Relaxed surfaces of FeGeCo2 (Fm-3m)

Miller indices refer to the conventional cell with roughly a = 5.7 Å. A slab's termination, or an adsorbate's site, needn't be the most stable one. Unless it was free, the lattice is the bulk crystal's, which may come from another functional.

A (110) slab (12 Co, 6 Fe and 6 Ge atoms, net moment 35.2 μB), relaxed in r2SCAN:
24
Lattice="4.0327 0 0 0 5.7032 0 0 0 24.2219" pbc="T T F"
Ge 0 2.852 6.954
Fe 0 0 7.115
Co 2.016 1.449 7.157
Co 2.016 4.254 7.157
Ge 2.016 0 9.082
Co 0 1.43 9.096
Fe 2.016 2.852 9.096
Co 0 4.273 9.096
Fe 0 0 11.096
Co 2.016 1.419 11.119
Ge 0 2.852 11.1
Co 2.016 4.284 11.119
Ge 2.016 0 13.122
Co 0 1.433 13.103
Fe 2.016 2.852 13.126
Co 0 4.271 13.103
Fe 0 0 15.126
Co 2.016 1.422 15.126
Ge 0 2.852 15.14
Co 2.016 4.282 15.126
Co 0 1.403 17.065
Fe 2.016 2.852 17.107
Co 0 4.3 17.065
Ge 2.016 0 17.268

A (331) slab (32 Co, 16 Fe and 16 Ge atoms, net moment 94.4 μB), relaxed in r2SCAN:
64
Lattice="8.0655 0 0 2.0164 8.7892 0 0 0 24.6072" pbc="T T F"
Fe 2.021 8.685 7.275
Ge 2.02 5.873 7.623
Co 3.999 7.235 7.579
Co 8.101 7.249 7.567
Ge 6.049 5.919 7.676
Co 4.035 4.652 8.162
Co 8.064 4.663 8.154
Fe 1.994 3.242 8.423
Fe 6.072 3.252 8.409
Co 8.071 1.834 8.748
Ge 2.074 0.53 8.849
Ge 5.998 0.542 8.845
Co 4.035 1.933 8.808
Co 6.055 7.872 9.302
Co 2.014 7.842 9.4
Fe 4.039 6.486 9.762
Fe 8.06 6.481 9.758
Co 6.051 5.086 10.05
Co 2.017 5.095 10.051
Ge 8.07 3.705 10.341
Ge 4.03 3.728 10.362
Co 2.017 2.308 10.679
Co 6.049 2.313 10.663
Fe 4.031 0.904 10.972
Fe 8.068 0.91 10.993
Co 4.028 8.361 11.305
Co 8.071 8.353 11.298
Ge 6.048 6.968 11.618
Ge 2.018 6.94 11.679
Co 8.059 5.547 12.009
Co 4.039 5.558 12.014
Fe 2.015 4.165 12.302
Fe 6.05 4.162 12.305
Co 4.026 2.769 12.593
Co 8.072 2.78 12.598
Ge 6.048 1.387 12.928
Ge 2.018 1.358 12.989
Co 2.011 8.763 13.309
Co 6.054 8.755 13.302
Fe 4.034 7.423 13.635
Fe 8.063 7.417 13.614
Co 2.016 6.013 13.945
Co 6.049 6.019 13.929
Ge 4.035 4.598 14.245
Ge 8.061 4.622 14.266
Co 2.014 3.24 14.558
Co 6.048 3.232 14.556
Fe 4.026 1.841 14.845
Fe 8.071 1.846 14.85
Co 6.052 0.485 15.207
Co 2.01 0.454 15.306
Co 4.03 6.394 15.799
Ge 2.067 7.785 15.763
Ge 5.991 7.797 15.758
Co 8.06 6.492 15.859
Fe 1.994 5.075 16.198
Fe 6.071 5.085 16.184
Co 4.03 3.675 16.445
Co 8.067 3.664 16.453
Ge 2.017 2.407 16.931
Co 4.066 1.091 17.028
Co 8.03 1.077 17.041
Ge 6.046 2.453 16.984
Fe 8.061 8.43 17.333

A (211) slab (18 Co, 9 Fe and 9 Ge atoms, net moment 54.4 μB), relaxed in r2SCAN:
36
Lattice="4.0327 0 0 0 9.8782 0 0 0 23.4532" pbc="T T F"
Ge 2.016 5.026 7.078
Fe 2.016 0.043 7.189
Co 2.016 2.62 7.234
Co 2.016 7.43 7.194
Ge 0 1.595 8.039
Co 0 4.062 8.239
Fe 0 6.541 8.189
Co 0 9.013 8.2
Co 2.016 0.827 9.392
Fe 2.016 3.308 9.444
Co 2.016 5.755 9.443
Ge 2.016 8.209 9.422
Fe 0 0.004 10.545
Ge 0 4.918 10.547
Co 0 2.445 10.554
Co 0 7.395 10.568
Ge 2.016 1.646 11.727
Co 2.016 4.119 11.75
Fe 2.016 6.585 11.727
Co 2.016 9.052 11.703
Co 0 0.848 12.899
Fe 0 3.288 12.908
Co 0 5.776 12.885
Ge 0 8.252 12.906
Ge 2.016 4.962 14.032
Co 2.016 7.416 14.01
Fe 2.016 9.863 14.009
Co 2.016 2.466 14.061
Co 0 9.109 15.215
Co 0 4.158 15.253
Fe 0 6.63 15.264
Ge 0 1.697 15.414
Co 2.016 0.672 16.219
Fe 2.016 3.25 16.265
Co 2.016 5.741 16.259
Ge 2.016 8.145 16.375

A (210) slab (36 Co, 18 Fe and 18 Ge atoms, net moment 106.9 μB), relaxed in r2SCAN:
72
Lattice="5.7032 0 0 0 12.7527 0 0 0 25.6174" pbc="T T F"
Ge 2.852 12.664 7.125
Fe 0 12.689 7.205
Co 1.421 10.839 7.831
Co 4.282 10.839 7.831
Co 1.368 4.471 7.856
Co 4.335 4.471 7.856
Ge 2.852 8.856 8.243
Ge 0 2.538 8.254
Fe 2.852 2.585 8.338
Fe 0 8.934 8.411
Co 1.418 0.637 9
Co 4.285 0.637 9
Co 1.403 6.995 9.015
Co 4.3 6.995 9.015
Fe 0 5.124 9.624
Ge 2.852 5.117 9.607
Ge 0 11.469 9.683
Fe 2.852 11.468 9.656
Co 1.429 3.153 10.261
Co 4.274 3.153 10.261
Co 1.432 9.547 10.279
Co 4.271 9.547 10.279
Fe 0 1.282 10.894
Ge 2.852 1.26 10.909
Ge 0 7.624 10.891
Fe 2.852 7.641 10.862
Co 1.437 5.737 11.561
Co 4.266 5.737 11.561
Co 1.424 12.12 11.568
Co 4.279 12.12 11.568
Ge 0 3.825 12.149
Fe 2.852 3.822 12.144
Fe 0 10.193 12.178
Ge 2.852 10.193 12.174
Co 1.423 1.913 12.809
Co 4.28 1.913 12.809
Co 1.42 8.289 12.809
Co 4.283 8.289 12.809
Fe 0 6.386 13.439
Ge 2.852 6.386 13.443
Ge 0 0.001 13.468
Fe 2.852 0.004 13.474
Co 1.424 4.459 14.049
Co 4.279 4.459 14.049
Co 1.437 10.841 14.056
Co 4.266 10.841 14.056
Fe 0 2.544 14.723
Ge 2.852 2.565 14.708
Ge 0 8.955 14.726
Fe 2.852 8.937 14.755
Co 1.432 7.031 15.338
Co 4.271 7.031 15.338
Co 1.429 0.673 15.356
Co 4.274 0.673 15.356
Ge 0 5.109 15.935
Fe 2.852 5.111 15.961
Fe 0 11.455 15.994
Ge 2.852 11.461 16.011
Co 1.418 3.189 16.617
Co 4.285 3.189 16.617
Co 1.403 9.584 16.603
Co 4.3 9.584 16.603
Fe 0 7.644 17.207
Fe 2.852 1.241 17.279
Ge 0 1.288 17.363
Ge 2.852 7.722 17.374
Co 1.421 5.739 17.786
Co 4.282 5.739 17.786
Co 1.368 12.108 17.761
Co 4.335 12.108 17.761
Fe 0 3.889 18.413
Ge 2.852 3.915 18.492

A (111) slab (16 Co, 8 Fe and 8 Ge atoms, net moment 47.8 μB), relaxed in r2SCAN:
32
Lattice="4.0327 0 0 0 6.9849 0 0 0 27.3109" pbc="T T F"
Ge 0 2.281 7.206
Co 2.016 1.166 7.972
Co 0 4.624 7.974
Fe 0 0.01 8.715
Fe 2.016 3.476 8.692
Co 2.016 5.807 9.453
Co 0 2.332 9.646
Ge 2.016 1.149 10.358
Ge 0 4.666 10.364
Co 2.016 3.491 11.194
Co 0 6.982 11.188
Fe 0 2.331 12.041
Fe 2.016 5.816 11.98
Co 2.016 1.159 12.822
Co 0 4.662 12.836
Ge 2.016 3.495 13.657
Ge 0 6.982 13.654
Co 0 2.333 14.489
Co 2.016 5.816 14.475
Fe 2.016 1.162 15.27
Fe 0 4.662 15.33
Co 0 0.001 16.117
Co 2.016 3.496 16.123
Ge 2.016 5.811 16.947
Ge 0 2.344 16.953
Co 2.016 1.16 17.665
Co 0 4.671 17.858
Fe 0 0.016 18.618
Fe 2.016 3.482 18.596
Co 0 2.327 19.339
Co 2.016 5.853 19.337
Ge 2.016 1.211 20.105
